Relaxed structures from a DFT study of AlBrI3 adsorbed on Al-terminated Al3Ti(110)

They can include metastable forms and reference structures, such as a clean host or a free molecule. Learned potentials proposed many of the starting structures, and made any amorphous part.

A slab (Al67BrI3Ti18), relaxed in rev-vdW-DF2 with the first 48 atoms held:
89
Lattice="10.842 0 0 -2.7105 12.9145 0 0 0 27.5" pbc="T T F"
Al 1.355 2.152 6
Al 4.066 2.152 6
Al 6.776 2.152 6
Al 9.487 2.152 6
Al -1.355 6.457 6
Al 1.355 6.457 6
Al 4.066 6.457 6
Al 6.776 6.457 6
Al -1.355 10.762 6
Al 1.355 10.762 6
Al 4.066 10.762 6
Al 6.776 10.762 6
Al 0 0 7.355
Ti 2.711 0 7.355
Al 5.421 0 7.355
Ti 8.132 0 7.355
Ti 0 4.305 7.355
Al 2.71 4.305 7.355
Ti 5.421 4.305 7.355
Al 8.132 4.305 7.355
Al 0 8.61 7.355
Ti 2.711 8.61 7.355
Al 5.421 8.61 7.355
Ti 8.131 8.61 7.355
Al 1.355 2.152 8.71
Al 4.066 2.152 8.71
Al 6.776 2.152 8.71
Al 9.487 2.152 8.71
Al -1.355 6.457 8.71
Al 1.355 6.457 8.71
Al 4.066 6.457 8.71
Al 6.776 6.457 8.71
Al -1.355 10.762 8.71
Al 1.355 10.762 8.71
Al 4.066 10.762 8.71
Al 6.776 10.762 8.71
Ti 0 0 10.066
Al 2.711 0 10.066
Ti 5.421 0 10.066
Al 8.132 0 10.066
Al 0 4.305 10.066
Ti 2.71 4.305 10.066
Al 5.421 4.305 10.066
Ti 8.132 4.305 10.066
Ti 0 8.61 10.066
Al 2.711 8.61 10.066
Ti 5.421 8.61 10.066
Al 8.131 8.61 10.066
Al 1.358 2.152 11.388
Al 4.068 2.151 11.407
Al 6.774 2.151 11.393
Al 9.487 2.154 11.413
Al 1.358 6.453 11.406
Al 4.068 6.46 11.397
Al 6.773 6.458 11.38
Al 9.485 6.452 11.407
Al -1.357 10.761 11.416
Al 1.353 10.76 11.414
Al 4.063 10.765 11.413
Al 6.776 10.765 11.414
Ti 0.006 4.303 12.744
Ti 2.709 0.003 12.783
Ti 8.128 0.015 12.786
Ti 5.421 4.307 12.768
Ti 2.709 8.599 12.787
Ti 8.126 8.6 12.773
Al 2.713 4.315 12.929
Al -0.006 0.025 13.005
Al 8.14 4.307 12.978
Al -0.004 8.583 13.016
Al 5.417 8.629 12.959
Al 2.707 12.908 12.965
Al 6.765 2.149 14.037
Al 1.371 2.184 14.031
Al 4.071 6.459 14.043
Al 6.756 6.467 14.016
Al 4.067 2.159 14.062
Al 1.364 6.402 14.104
Al 9.489 6.435 14.139
Al -1.362 10.755 14.069
Al 1.352 10.761 14.07
Al 4.065 10.765 14.071
Al 6.777 10.765 14.07
Al 9.5 2.192 14.153
I 1.957 4.947 17.005
I 8.951 6.449 16.995
I 9.466 2.254 17.076
Al -0.391 4.525 17.937
Br -0.496 4.509 20.203

A slab (Al67BrI3Ti18), relaxed in rev-vdW-DF2 with the first 48 atoms held:
89
Lattice="10.842 0 0 -2.7105 12.9145 0 0 0 27.5" pbc="T T F"
Al 1.355 2.152 6
Al 4.066 2.152 6
Al 6.776 2.152 6
Al 9.487 2.152 6
Al -1.355 6.457 6
Al 1.355 6.457 6
Al 4.066 6.457 6
Al 6.776 6.457 6
Al -1.355 10.762 6
Al 1.355 10.762 6
Al 4.066 10.762 6
Al 6.776 10.762 6
Al 0 0 7.355
Ti 2.711 0 7.355
Al 5.421 0 7.355
Ti 8.132 0 7.355
Ti 0 4.305 7.355
Al 2.71 4.305 7.355
Ti 5.421 4.305 7.355
Al 8.132 4.305 7.355
Al 0 8.61 7.355
Ti 2.711 8.61 7.355
Al 5.421 8.61 7.355
Ti 8.131 8.61 7.355
Al 1.355 2.152 8.71
Al 4.066 2.152 8.71
Al 6.776 2.152 8.71
Al 9.487 2.152 8.71
Al -1.355 6.457 8.71
Al 1.355 6.457 8.71
Al 4.066 6.457 8.71
Al 6.776 6.457 8.71
Al -1.355 10.762 8.71
Al 1.355 10.762 8.71
Al 4.066 10.762 8.71
Al 6.776 10.762 8.71
Ti 0 0 10.066
Al 2.711 0 10.066
Ti 5.421 0 10.066
Al 8.132 0 10.066
Al 0 4.305 10.066
Ti 2.71 4.305 10.066
Al 5.421 4.305 10.066
Ti 8.132 4.305 10.066
Ti 0 8.61 10.066
Al 2.711 8.61 10.066
Ti 5.421 8.61 10.066
Al 8.131 8.61 10.066
Al 4.066 2.149 11.413
Al 1.353 2.152 11.394
Al 6.779 2.153 11.386
Al 9.484 2.154 11.404
Al -1.352 6.46 11.413
Al 1.356 6.459 11.417
Al 4.066 6.455 11.415
Al 6.779 6.455 11.412
Al -1.358 10.763 11.394
Al 1.355 10.766 11.413
Al 4.069 10.761 11.387
Al 6.774 10.76 11.405
Ti 2.701 0 12.745
Ti 8.13 0.001 12.769
Ti 0.001 4.3 12.785
Ti 5.425 4.29 12.781
Ti 2.715 8.623 12.78
Ti 8.133 8.617 12.786
Al 10.836 0 12.928
Al 5.409 0.001 12.978
Al 2.716 4.282 13.008
Al 8.136 4.315 12.962
Al 0.006 8.634 13.005
Al 5.425 8.598 12.966
Al 6.791 2.158 14.027
Al 4.081 10.755 14.028
Al 1.34 2.115 14.052
Al 9.484 2.147 14.058
Al -1.351 6.457 14.069
Al 1.362 6.465 14.072
Al 4.066 6.454 14.071
Al 6.775 6.453 14.071
Al -1.371 10.801 14.053
Al 6.773 10.768 14.058
Al 4.052 2.122 14.155
Al 1.343 10.793 14.153
I 4.352 2.116 17.029
I 1.638 10.8 17.029
I 0.712 0.005 17.058
Al 3.094 0.002 17.951
Br 3.294 0.002 20.21

A slab (Al67BrI3Ti18), relaxed in rev-vdW-DF2 with the first 48 atoms held:
89
Lattice="10.842 0 0 -2.7105 12.9145 0 0 0 27.5" pbc="T T F"
Al 1.355 2.152 6
Al 4.066 2.152 6
Al 6.776 2.152 6
Al 9.487 2.152 6
Al -1.355 6.457 6
Al 1.355 6.457 6
Al 4.066 6.457 6
Al 6.776 6.457 6
Al -1.355 10.762 6
Al 1.355 10.762 6
Al 4.066 10.762 6
Al 6.776 10.762 6
Al 0 0 7.355
Ti 2.711 0 7.355
Al 5.421 0 7.355
Ti 8.132 0 7.355
Ti 0 4.305 7.355
Al 2.71 4.305 7.355
Ti 5.421 4.305 7.355
Al 8.132 4.305 7.355
Al 0 8.61 7.355
Ti 2.711 8.61 7.355
Al 5.421 8.61 7.355
Ti 8.131 8.61 7.355
Al 1.355 2.152 8.71
Al 4.066 2.152 8.71
Al 6.776 2.152 8.71
Al 9.487 2.152 8.71
Al -1.355 6.457 8.71
Al 1.355 6.457 8.71
Al 4.066 6.457 8.71
Al 6.776 6.457 8.71
Al -1.355 10.762 8.71
Al 1.355 10.762 8.71
Al 4.066 10.762 8.71
Al 6.776 10.762 8.71
Ti 0 0 10.066
Al 2.711 0 10.066
Ti 5.421 0 10.066
Al 8.132 0 10.066
Al 0 4.305 10.066
Ti 2.71 4.305 10.066
Al 5.421 4.305 10.066
Ti 8.132 4.305 10.066
Ti 0 8.61 10.066
Al 2.711 8.61 10.066
Ti 5.421 8.61 10.066
Al 8.131 8.61 10.066
Al 1.355 2.151 11.415
Al 4.066 2.153 11.411
Al 6.78 2.156 11.412
Al 9.487 2.153 11.418
Al -1.356 6.459 11.412
Al 1.358 6.456 11.395
Al 4.064 6.456 11.408
Al 6.774 6.456 11.389
Al -1.353 10.757 11.406
Al 1.359 10.763 11.38
Al 4.063 10.765 11.392
Al 6.774 10.757 11.408
Ti 8.127 8.609 12.741
Ti 0.003 4.319 12.787
Ti 5.422 4.31 12.784
Ti 2.71 8.613 12.766
Ti 0.005 12.901 12.776
Ti 5.422 12.905 12.785
Al 5.42 8.623 12.932
Al 5.425 0.019 12.953
Al 2.714 4.299 12.968
Al 8.137 4.33 13.003
Al -0.008 8.613 12.971
Al 8.134 12.887 13.03
Al 1.367 6.454 14.041
Al 6.761 6.489 14.03
Al 1.377 10.772 14.013
Al 4.059 10.768 14.033
Al 4.063 2.148 14.07
Al 1.357 2.151 14.07
Al 6.783 2.15 14.068
Al 9.491 2.157 14.073
Al 4.065 6.466 14.063
Al 9.474 6.503 14.144
Al -1.353 10.738 14.136
Al 6.77 10.705 14.123
Br -0.836 10.713 16.811
I 6.258 9.597 16.976
I -1.373 6.717 17.087
Al 8.627 9.071 17.85
I 8.806 9.205 20.331

A slab (Al67BrI3Ti18), relaxed in rev-vdW-DF2 with the first 48 atoms held:
89
Lattice="10.842 0 0 -2.7105 12.9145 0 0 0 27.5" pbc="T T F"
Al 1.355 2.152 6
Al 4.066 2.152 6
Al 6.776 2.152 6
Al 9.487 2.152 6
Al -1.355 6.457 6
Al 1.355 6.457 6
Al 4.066 6.457 6
Al 6.776 6.457 6
Al -1.355 10.762 6
Al 1.355 10.762 6
Al 4.066 10.762 6
Al 6.776 10.762 6
Al 0 0 7.355
Ti 2.711 0 7.355
Al 5.421 0 7.355
Ti 8.132 0 7.355
Ti 0 4.305 7.355
Al 2.71 4.305 7.355
Ti 5.421 4.305 7.355
Al 8.132 4.305 7.355
Al 0 8.61 7.355
Ti 2.711 8.61 7.355
Al 5.421 8.61 7.355
Ti 8.131 8.61 7.355
Al 1.355 2.152 8.71
Al 4.066 2.152 8.71
Al 6.776 2.152 8.71
Al 9.487 2.152 8.71
Al -1.355 6.457 8.71
Al 1.355 6.457 8.71
Al 4.066 6.457 8.71
Al 6.776 6.457 8.71
Al -1.355 10.762 8.71
Al 1.355 10.762 8.71
Al 4.066 10.762 8.71
Al 6.776 10.762 8.71
Ti 0 0 10.066
Al 2.711 0 10.066
Ti 5.421 0 10.066
Al 8.132 0 10.066
Al 0 4.305 10.066
Ti 2.71 4.305 10.066
Al 5.421 4.305 10.066
Ti 8.132 4.305 10.066
Ti 0 8.61 10.066
Al 2.711 8.61 10.066
Ti 5.421 8.61 10.066
Al 8.131 8.61 10.066
Al 1.358 2.152 11.391
Al 4.068 2.151 11.406
Al 6.774 2.152 11.387
Al 9.487 2.155 11.413
Al -1.356 6.454 11.413
Al 1.358 6.457 11.392
Al 4.068 6.46 11.406
Al 6.773 6.458 11.387
Al -1.357 10.761 11.416
Al 1.352 10.759 11.412
Al 4.063 10.764 11.412
Al 6.776 10.764 11.414
Ti 0.011 4.305 12.746
Ti 2.709 0.003 12.783
Ti 8.127 0.014 12.78
Ti 5.424 4.304 12.768
Ti 2.709 8.605 12.784
Ti 8.127 8.598 12.779
Al 2.718 4.305 12.934
Al 10.836 0.022 13.005
Al 8.145 4.304 12.98
Al -0.006 8.586 13.002
Al 5.417 8.621 12.965
Al 2.706 12.905 12.962
Al 6.762 2.146 14.027
Al 1.371 2.185 14.045
Al 1.371 6.423 14.047
Al 6.762 6.465 14.028
Al 4.068 2.157 14.061
Al 4.069 6.452 14.06
Al -1.362 10.754 14.071
Al 1.351 10.762 14.068
Al 4.067 10.767 14.07
Al 6.775 10.765 14.07
Al 9.5 2.182 14.158
Al -1.343 6.428 14.156
Br 1.832 4.318 16.939
I 9.262 2.2 17.028
I 9.252 6.417 17.025
Al -0.271 4.313 17.894
I -0.349 4.312 20.386

A slab (Al67BrI3Ti18), relaxed in rev-vdW-DF2 with the first 48 atoms held:
89
Lattice="10.842 0 0 -2.7105 12.9145 0 0 0 27.5" pbc="T T F"
Al 1.355 2.152 6
Al 4.066 2.152 6
Al 6.776 2.152 6
Al 9.487 2.152 6
Al -1.355 6.457 6
Al 1.355 6.457 6
Al 4.066 6.457 6
Al 6.776 6.457 6
Al -1.355 10.762 6
Al 1.355 10.762 6
Al 4.066 10.762 6
Al 6.776 10.762 6
Al 0 0 7.355
Ti 2.711 0 7.355
Al 5.421 0 7.355
Ti 8.132 0 7.355
Ti 0 4.305 7.355
Al 2.71 4.305 7.355
Ti 5.421 4.305 7.355
Al 8.132 4.305 7.355
Al 0 8.61 7.355
Ti 2.711 8.61 7.355
Al 5.421 8.61 7.355
Ti 8.131 8.61 7.355
Al 1.355 2.152 8.71
Al 4.066 2.152 8.71
Al 6.776 2.152 8.71
Al 9.487 2.152 8.71
Al -1.355 6.457 8.71
Al 1.355 6.457 8.71
Al 4.066 6.457 8.71
Al 6.776 6.457 8.71
Al -1.355 10.762 8.71
Al 1.355 10.762 8.71
Al 4.066 10.762 8.71
Al 6.776 10.762 8.71
Ti 0 0 10.066
Al 2.711 0 10.066
Ti 5.421 0 10.066
Al 8.132 0 10.066
Al 0 4.305 10.066
Ti 2.71 4.305 10.066
Al 5.421 4.305 10.066
Ti 8.132 4.305 10.066
Ti 0 8.61 10.066
Al 2.711 8.61 10.066
Ti 5.421 8.61 10.066
Al 8.131 8.61 10.066
Al 1.355 2.155 11.414
Al 4.065 2.151 11.416
Al 6.774 2.15 11.414
Al 9.484 2.155 11.413
Al 1.356 6.459 11.413
Al 4.068 6.456 11.388
Al 6.779 6.456 11.407
Al 9.484 6.456 11.393
Al -1.359 10.763 11.38
Al 1.354 10.756 11.408
Al 4.068 10.758 11.405
Al 6.778 10.765 11.398
Ti 2.717 8.608 12.744
Ti -0.004 4.321 12.786
Ti 5.42 4.309 12.783
Ti 8.132 8.611 12.767
Ti -0.006 12.904 12.774
Ti 5.419 12.905 12.787
Al 5.424 8.619 12.929
Al -0.004 0.019 12.961
Al 2.705 4.331 13.004
Al 8.127 4.299 12.964
Al 0.009 8.613 12.977
Al 2.706 12.889 13.016
Al 4.082 6.489 14.031
Al 9.475 6.454 14.037
Al -1.375 10.771 14.018
Al 6.781 10.763 14.044
Al 4.058 2.146 14.07
Al 1.355 2.157 14.07
Al 6.772 2.152 14.07
Al 9.486 2.156 14.071
Al 6.778 6.465 14.063
Al 1.36 10.74 14.141
Al 4.076 10.709 14.099
Al 1.369 6.497 14.153
I 4.671 9.245 17.012
I 0.834 10.756 17
I 1.33 6.559 17.073
Al 2.323 8.824 17.942
Br 2.21 8.796 20.207
